Relaxed structures from a DFT study of these cases:
- P in place of one Zr atom 1.1 Å below the Si-terminated ZrSi2(021) surface; axes c < a < b
- P in place of one Zr atom 4.3 Å below the Si-terminated ZrSi2(021) surface; axes c < a < b
- P in place of one Zr atom 4.6 Å below the Si-terminated ZrSi2(021) surface; axes c < a < b

They can include metastable forms, forms that only their symmetry keeps from distorting, and reference structures, such as a clean host or a free molecule. Many lattices were held, and may come from another functional. Learned potentials proposed many of the starting structures, and made any amorphous part.

A slab (1 P, 32 Si and 15 Zr atoms), relaxed in rev-vdW-DF2 with the first 16 atoms held:
48
Lattice="8.4584 0 0 -1.6152 7.2137 0 0 0 25.7" pbc="T T F"
Si 7.926 1.775 5.5
Si 7.119 5.381 5.5
Si 4.59 1.028 5.852
Si 3.782 4.634 5.852
Zr 1.922 0.43 6.544
Zr 1.115 4.037 6.544
Zr 6.049 3.248 6.8
Zr 5.241 6.855 6.8
Si 3.381 2.651 7.493
Si 2.574 6.258 7.493
Si 0.045 1.904 7.844
Si -0.763 5.511 7.844
Si 6.331 1.417 8.789
Si 5.524 5.024 8.789
Si 2.995 0.67 9.141
Si 2.187 4.277 9.141
Zr 0.323 0.068 9.843
Zr -0.487 3.683 9.844
Zr 4.463 2.89 10.146
Zr 3.656 6.506 10.143
Si 1.788 2.298 10.786
Si 0.991 5.907 10.792
Si 6.904 1.55 11.144
Si 6.087 5.149 11.145
Si 4.767 1.062 12.13
Si 3.927 4.678 12.106
Si 1.404 0.299 12.446
Si 0.597 3.946 12.438
Zr 5.578 6.94 13.139
Zr 6.398 3.314 13.168
Zr 2.881 2.535 13.364
Zr 2.06 6.155 13.428
Si 0.26 1.95 14.087
Si -0.588 5.565 14.09
Si 4.484 4.791 14.446
Si 5.334 1.185 14.524
Si 2.251 4.216 15.367
Si 3.165 0.756 15.471
Si 7.3 3.623 15.837
Si 6.465 6.994 15.775
Zr 4.628 3.002 16.398
Zr 3.855 6.453 16.413
P 0.354 1.852 16.619
Zr 0.421 5.801 16.7
Si 6.736 1.449 17.426
Si 6.268 5.212 17.446
Si 2.474 1.415 17.64
Si 2.462 4.237 17.688

A slab (1 P, 32 Si and 15 Zr atoms), relaxed in rev-vdW-DF2 with the first 16 atoms held:
48
Lattice="8.4584 0 0 -1.6152 7.2137 0 0 0 25.7" pbc="T T F"
Si 7.926 1.775 5.5
Si 7.119 5.381 5.5
Si 4.59 1.028 5.852
Si 3.782 4.634 5.852
Zr 1.922 0.43 6.544
Zr 1.115 4.037 6.544
Zr 6.049 3.248 6.8
Zr 5.241 6.855 6.8
Si 3.381 2.651 7.493
Si 2.574 6.258 7.493
Si 0.045 1.904 7.844
Si -0.763 5.511 7.844
Si 6.331 1.417 8.789
Si 5.524 5.024 8.789
Si 2.995 0.67 9.141
Si 2.187 4.277 9.141
Zr 0.324 0.07 9.84
Zr -0.49 3.682 9.842
Zr 4.463 2.894 10.146
Zr 3.656 6.501 10.141
Si 1.791 2.296 10.784
Si 0.989 5.906 10.791
Si 6.905 1.542 11.143
Si 6.095 5.159 11.148
Si 4.76 1.056 12.115
Si 3.952 4.689 12.127
Si 1.414 0.304 12.437
Si 0.584 3.939 12.452
Zr 6.377 3.312 13.142
Zr 5.599 6.955 13.165
Zr 2.887 2.543 13.355
Zr 2.06 6.148 13.423
Si 0.266 1.961 14.095
Si -0.589 5.536 14.089
Si 5.278 1.179 14.482
Si 4.534 4.817 14.5
Si 3.024 0.762 15.379
Si 2.362 4.296 15.41
Si 7.174 3.657 15.801
Si 6.518 7.087 15.84
Zr 4.584 2.909 16.408
Zr 3.878 6.566 16.436
P 0.355 2.172 16.59
Zr 0.413 5.767 16.688
Si 6.797 1.563 17.435
Si 6.229 5.211 17.462
Si 2.051 3.574 17.619
Si 3.272 0.788 17.687

A slab (1 P, 32 Si and 15 Zr atoms), relaxed in rev-vdW-DF2 with the first 16 atoms held:
48
Lattice="8.4584 0 0 -1.6152 7.2137 0 0 0 25.7" pbc="T T F"
Si 7.926 1.775 5.5
Si 7.119 5.381 5.5
Si 4.59 1.028 5.852
Si 3.782 4.634 5.852
Zr 1.922 0.43 6.544
Zr 1.115 4.037 6.544
Zr 6.049 3.248 6.8
Zr 5.241 6.855 6.8
Si 3.381 2.651 7.493
Si 2.574 6.258 7.493
Si 0.045 1.904 7.844
Si -0.763 5.511 7.844
Si 6.331 1.417 8.789
Si 5.524 5.024 8.789
Si 2.995 0.67 9.141
Si 2.187 4.277 9.141
Zr -0.48 3.678 9.849
Zr 0.331 0.079 9.852
Zr 4.462 2.89 10.147
Zr 3.648 6.5 10.152
Si 1.806 2.306 10.802
Si 0.994 5.904 10.784
Si 6.876 1.54 11.132
Si 6.079 5.149 11.122
Si 4.718 1.065 12.133
Si 3.937 4.657 12.116
Si 1.413 0.318 12.447
Si 0.603 3.934 12.452
Zr 6.4 3.341 13.122
Zr 5.593 6.924 13.113
Zr 2.082 6.105 13.423
Zr 2.847 2.547 13.497
Si 0.173 1.93 13.996
Si -0.585 5.576 14.075
Si 5.449 1.232 14.457
Si 4.483 4.825 14.465
Si 3.381 0.628 15.377
Si 7.229 3.691 15.742
Si 2.442 4.35 15.671
Si 6.558 7.169 15.799
Si 1.458 1.669 16.159
Zr 4.71 2.952 16.387
Zr 3.946 6.613 16.412
Zr 0.371 5.831 16.662
Si 6.985 1.726 17.295
P 0.368 3.221 17.396
Si 6.2 5.226 17.362
Si 3.348 0.844 17.738

A slab (1 P, 32 Si and 15 Zr atoms), relaxed in rev-vdW-DF2 with the first 16 atoms held:
48
Lattice="8.4584 0 0 -1.6152 7.2137 0 0 0 25.7" pbc="T T F"
Si 7.926 1.775 5.5
Si 7.119 5.381 5.5
Si 4.59 1.028 5.852
Si 3.782 4.634 5.852
Zr 1.922 0.43 6.544
Zr 1.115 4.037 6.544
Zr 6.049 3.248 6.8
Zr 5.241 6.855 6.8
Si 3.381 2.651 7.493
Si 2.574 6.258 7.493
Si 0.045 1.904 7.844
Si -0.763 5.511 7.844
Si 6.331 1.417 8.789
Si 5.524 5.024 8.789
Si 2.995 0.67 9.141
Si 2.187 4.277 9.141
Zr 0.33 0.086 9.85
Zr -0.482 3.668 9.854
Zr 4.469 2.896 10.124
Zr 3.654 6.5 10.176
Si 1.841 2.309 10.811
Si 1 5.906 10.789
Si 6.83 1.517 11.134
Si 6.037 5.153 11.129
Si 4.627 1.176 12.19
Si 3.893 4.525 12.198
Si 1.417 0.291 12.443
Si 0.612 3.944 12.442
Zr 6.407 3.34 13.092
Zr 5.586 6.921 13.126
Zr 2.111 6.154 13.395
P 2.196 2.368 13.987
Si -0.574 5.555 14.063
Si -0.014 1.886 14.164
Si 5.412 1.248 14.494
Si 4.645 4.794 14.509
Si 3.286 0.761 15.377
Si 2.501 4.309 15.365
Si 7.445 3.587 15.836
Si 6.652 7.14 15.843
Zr 3.983 6.578 16.473
Zr 1.315 2.187 16.618
Zr 4.79 2.966 16.557
Zr 0.541 5.789 16.605
Si 7.16 1.588 17.317
Si 6.376 5.213 17.355
Si 3.438 0.764 17.721
Si 2.64 4.377 17.717

A slab (1 P, 32 Si and 15 Zr atoms), relaxed in rev-vdW-DF2 with the first 16 atoms held:
48
Lattice="8.4584 0 0 -1.6152 7.2137 0 0 0 25.7" pbc="T T F"
Si 7.926 1.775 5.5
Si 7.119 5.381 5.5
Si 4.59 1.028 5.852
Si 3.782 4.634 5.852
Zr 1.922 0.43 6.544
Zr 1.115 4.037 6.544
Zr 6.049 3.248 6.8
Zr 5.241 6.855 6.8
Si 3.381 2.651 7.493
Si 2.574 6.258 7.493
Si 0.045 1.904 7.844
Si -0.763 5.511 7.844
Si 6.331 1.417 8.789
Si 5.524 5.024 8.789
Si 2.995 0.67 9.141
Si 2.187 4.277 9.141
Zr 0.316 0.06 9.828
Zr -0.508 3.684 9.842
Zr 4.465 2.896 10.138
Zr 3.652 6.5 10.184
Si 1.75 2.287 10.63
Si 1.009 5.907 10.787
Si 6.872 1.522 11.141
Si 6.049 5.16 11.146
Si 4.725 1.151 12.205
Si 3.954 4.579 12.213
Si 1.358 0.199 12.434
Si 0.538 3.99 12.448
P 2.264 2.362 12.909
Zr 6.416 3.329 13.127
Zr 5.579 6.934 13.16
Zr 2.078 6.149 13.432
Si -0.609 5.552 14.142
Si 0.179 1.931 14.191
Si 5.376 1.235 14.52
Si 4.593 4.789 14.528
Si 3.204 0.814 15.37
Si 2.434 4.237 15.358
Si 7.427 3.577 15.871
Si 6.638 7.146 15.867
Zr 4.718 2.958 16.526
Zr 3.924 6.558 16.473
Zr 0.513 5.794 16.649
Zr 1.286 2.182 16.742
Si 7.132 1.583 17.325
Si 6.33 5.211 17.371
Si 3.453 0.732 17.732
Si 2.625 4.417 17.723

A slab (1 P, 32 Si and 15 Zr atoms), relaxed in rev-vdW-DF2 with the first 16 atoms held:
48
Lattice="8.4584 0 0 -1.6152 7.2137 0 0 0 25.7" pbc="T T F"
Si 7.926 1.775 5.5
Si 7.119 5.381 5.5
Si 4.59 1.028 5.852
Si 3.782 4.634 5.852
Zr 1.922 0.43 6.544
Zr 1.115 4.037 6.544
Zr 6.049 3.248 6.8
Zr 5.241 6.855 6.8
Si 3.381 2.651 7.493
Si 2.574 6.258 7.493
Si 0.045 1.904 7.844
Si -0.763 5.511 7.844
Si 6.331 1.417 8.789
Si 5.524 5.024 8.789
Si 2.995 0.67 9.141
Si 2.187 4.277 9.141
Zr 0.286 0.065 9.839
Zr -0.477 3.679 9.815
Zr 4.461 2.892 10.124
Zr 3.642 6.501 10.146
Si 1.792 2.28 10.768
Si 0.972 5.921 10.762
Si 6.872 1.637 11.18
Si 6.101 5.058 11.177
Si 4.781 1.109 12.145
Si 3.982 4.65 12.14
Si 1.371 0.304 12.406
Si 0.603 3.933 12.404
Zr 5.548 6.925 13.11
Zr 2.841 2.539 13.415
Zr 2.058 6.15 13.384
P 6.992 3.498 13.671
Si 0.248 1.871 14.12
Si -0.578 5.663 14.143
Si 5.374 1.307 14.449
Si 4.584 4.731 14.446
Si 3.234 0.719 15.398
Si 2.4 4.35 15.402
Si 6.599 7.174 15.838
Si 7.438 3.576 16.05
Zr 3.902 6.562 16.421
Zr 4.696 2.959 16.489
Zr 1.311 2.177 16.676
Zr 0.479 5.819 16.698
Si 7.122 1.564 17.363
Si 6.284 5.252 17.365
Si 3.458 0.772 17.738
Si 2.633 4.395 17.735

A slab (1 P, 32 Si and 15 Zr atoms), relaxed in rev-vdW-DF2 with the first 16 atoms held:
48
Lattice="8.4584 0 0 -1.6152 7.2137 0 0 0 25.7" pbc="T T F"
Si 7.926 1.775 5.5
Si 7.119 5.381 5.5
Si 4.59 1.028 5.852
Si 3.782 4.634 5.852
Zr 1.922 0.43 6.544
Zr 1.115 4.037 6.544
Zr 6.049 3.248 6.8
Zr 5.241 6.855 6.8
Si 3.381 2.651 7.493
Si 2.574 6.258 7.493
Si 0.045 1.904 7.844
Si -0.763 5.511 7.844
Si 6.331 1.417 8.789
Si 5.524 5.024 8.789
Si 2.995 0.67 9.141
Si 2.187 4.277 9.141
Zr 0.281 0.066 9.836
Zr -0.483 3.679 9.803
Zr 4.466 2.891 10.121
Zr 3.643 6.499 10.14
Si 1.786 2.296 10.772
Si 0.972 5.902 10.764
Si 6.886 1.663 11.204
Si 6.13 5.042 11.197
Si 4.76 1.103 12.12
Si 3.982 4.64 12.129
Si 1.395 0.308 12.382
Si 0.493 3.908 12.401
Zr 5.535 6.922 13.067
Zr 2.822 2.535 13.397
Zr 2.041 6.128 13.37
Si 0.128 1.936 13.987
Si -0.672 5.525 13.998
Si 5.344 1.286 14.414
Si 4.62 4.727 14.429
Si 3.166 0.706 15.372
P 7.358 3.541 15.376
Si 2.414 4.32 15.394
Si 6.658 7.173 15.61
Zr 3.82 6.558 16.387
Zr 4.779 2.946 16.461
Zr 1.208 2.215 16.597
Zr 0.397 5.706 16.593
Si 7.104 1.188 17.435
Si 6.126 5.625 17.473
Si 3.353 0.759 17.704
Si 7.365 3.564 17.732
Si 2.685 4.369 17.733
